Relaxed structures: P63/mmc Na3Sb(0001) on P42/mnm TiO2(101)

2 cells of Na3Sb(0001) on 2 of TiO2(101), with [11-20] along [10-1]; the film is strained by +3.0% and +0.0% in the plane and −0.1% along its normal. The learned potential PET-MAD placed the film on the substrate, for up to three pairs of terminations. DFT then relaxed up to 6 Å on each side of the interface, with the rest of the substrate held and the rest of the film rigid, and the same atoms of each slab alone.

The interface (30 Na, 64 O, 10 Sb and 32 Ti atoms), relaxed in r2SCAN+rVV10:
136
Lattice="0 5.4581 0 -9.175 0 0 0 0 56" pbc="T T F"
O -8.214 1.795 6.877
O -3.626 1.795 6.877
O -7.845 4.523 6.878
O -3.257 4.523 6.878
Ti -8.947 0.342 7.682
Ti -4.359 0.342 7.682
Ti -7.109 3.07 7.682
Ti -2.522 3.07 7.682
O -5.978 1.435 8.322
O -1.391 1.435 8.322
O -5.492 4.165 8.323
O -0.904 4.165 8.323
O -8.252 0.213 9.354
O -3.664 0.213 9.354
O -7.805 2.943 9.355
O -3.218 2.943 9.355
Ti -6.774 1.361 10.034
Ti -2.187 1.361 10.034
Ti -4.694 4.089 10.032
Ti -0.107 4.089 10.032
O -5.501 2.569 10.823
O -0.913 2.569 10.823
O -5.969 5.298 10.824
O -1.381 5.298 10.824
O -7.771 1.347 11.792
O -3.183 1.347 11.792
O -8.284 4.076 11.794
O -3.697 4.076 11.794
Ti -4.588 2.554 12.56
Ti 0 2.554 12.56
Ti -6.881 5.283 12.56
Ti -2.294 5.283 12.56
O -5.485 0.998 13.316
O -0.898 0.998 13.316
O -5.983 3.727 13.316
O -1.396 3.727 13.316
O -8.277 2.507 14.289
O -3.689 2.507 14.289
O -7.779 5.237 14.289
O -3.192 5.237 14.289
Ti -4.588 0.952 15.046
Ti 0 0.952 15.046
Ti -6.881 3.681 15.046
Ti -2.294 3.681 15.046
O -5.983 2.125 15.802
O -1.396 2.125 15.802
O -5.485 4.854 15.802
O -0.898 4.854 15.802
O -8.277 0.905 16.775
O -3.689 0.905 16.775
O -7.779 3.634 16.775
O -3.192 3.634 16.775
Ti -6.881 2.078 17.532
Ti -2.294 2.078 17.532
Ti -4.588 4.807 17.532
Ti 0 4.807 17.532
O -5.983 0.522 18.288
O -1.396 0.522 18.288
O -5.485 3.251 18.288
O -0.898 3.251 18.288
O -7.779 2.032 19.261
O -3.192 2.032 19.261
O -8.277 4.761 19.261
O -3.689 4.761 19.261
Ti -6.881 0.476 20.017
Ti -2.294 0.476 20.017
Ti -4.588 3.205 20.017
Ti 0 3.205 20.017
O -5.461 1.649 20.791
O -0.905 1.665 20.807
O -5.998 4.382 20.793
O -1.396 4.396 20.806
O -7.804 0.449 21.747
O -3.188 0.438 21.775
O -8.284 3.166 21.767
O -3.666 3.176 21.761
Ti -9.15 1.633 22.528
Ti -4.474 1.633 22.504
Ti -6.977 4.38 22.472
Ti -2.357 4.363 22.571
O -5.528 0.072 23.223
O -5.948 2.799 23.17
O -0.9 0.047 23.279
O -1.39 2.781 23.289
O -8.249 1.579 24.25
O -7.79 4.286 24.244
O -3.668 1.581 24.272
O -3.211 4.334 24.292
Ti -6.706 2.61 24.787
Ti -4.833 5.35 24.892
Ti -0.092 5.327 24.937
Ti -2.169 2.599 24.963
O -5.89 1.25 25.703
O -5.613 3.938 25.695
O -1.25 1.251 25.754
O -0.974 3.973 25.76
Na -2.012 5.288 27.372
Na -5.711 2.595 27.547
Na -0.208 2.577 27.586
Sb -7.894 5.318 28.752
Sb -3.074 2.588 28.896
Na -4.807 5.316 29.278
Na -7.029 2.589 30.373
Na -1.526 5.334 30.388
Na -3.403 2.599 31.942
Na -7.904 5.319 31.999
Sb -6.417 2.595 33.534
Na -0.319 2.595 33.533
Na -4.906 5.324 33.533
Sb -1.829 5.324 33.534
Na -3.385 2.594 35.103
Na -7.973 5.323 35.103
Na -6.447 2.593 36.672
Na -1.859 5.322 36.672
Sb -3.412 2.594 38.242
Na -0.337 2.593 38.241
Sb -7.999 5.323 38.242
Na -4.924 5.322 38.241
Na -6.446 2.594 39.812
Na -1.859 5.323 39.812
Na -3.385 2.595 41.381
Na -7.972 5.324 41.381
Sb -6.417 2.595 42.95
Na -0.319 2.595 42.949
Na -4.906 5.324 42.949
Sb -1.829 5.324 42.95
Na -3.385 2.594 44.519
Na -7.973 5.323 44.519
Na -6.449 2.59 46.026
Na -1.862 5.319 46.026
Na -0.349 2.593 47.537
Na -4.937 5.322 47.537
Sb -3.427 2.595 47.701
Sb -8.015 5.324 47.701
Na -6.44 2.596 49.087
Na -1.853 5.325 49.087

The strained slab of P63/mmc Na3Sb(0001) alone (30 Na and 10 Sb atoms), relaxed in r2SCAN+rVV10:
40
Lattice="0 5.4581 0 -9.175 0 0 0 0 35.84" pbc="T T F"
Na -6.38 2.603 7.076
Na -1.798 5.329 7.076
Sb -3.366 2.598 8.464
Sb -7.954 5.326 8.457
Na -0.288 2.594 8.626
Na -4.878 5.326 8.636
Na -6.376 2.587 10.128
Na -1.789 5.311 10.125
Na -3.318 2.591 11.633
Na -7.907 5.322 11.627
Sb -6.35 2.589 13.211
Na -0.252 2.589 13.21
Na -4.84 5.318 13.21
Sb -1.763 5.318 13.211
Na -3.319 2.588 14.78
Na -7.906 5.317 14.78
Na -6.38 2.587 16.349
Na -1.792 5.316 16.349
Sb -3.345 2.587 17.918
Na -0.27 2.587 17.918
Sb -7.932 5.317 17.918
Na -4.857 5.316 17.918
Na -6.38 2.587 19.489
Na -1.792 5.317 19.489
Na -3.318 2.588 21.058
Na -7.905 5.317 21.058
Sb -6.35 2.589 22.627
Na -0.252 2.589 22.626
Na -4.84 5.318 22.626
Sb -1.763 5.318 22.627
Na -3.319 2.588 24.196
Na -7.906 5.317 24.196
Na -6.383 2.584 25.703
Na -1.795 5.313 25.703
Na -0.283 2.587 27.214
Na -4.87 5.316 27.214
Sb -3.361 2.588 27.378
Sb -7.948 5.317 27.378
Na -6.374 2.59 28.764
Na -1.786 5.319 28.764
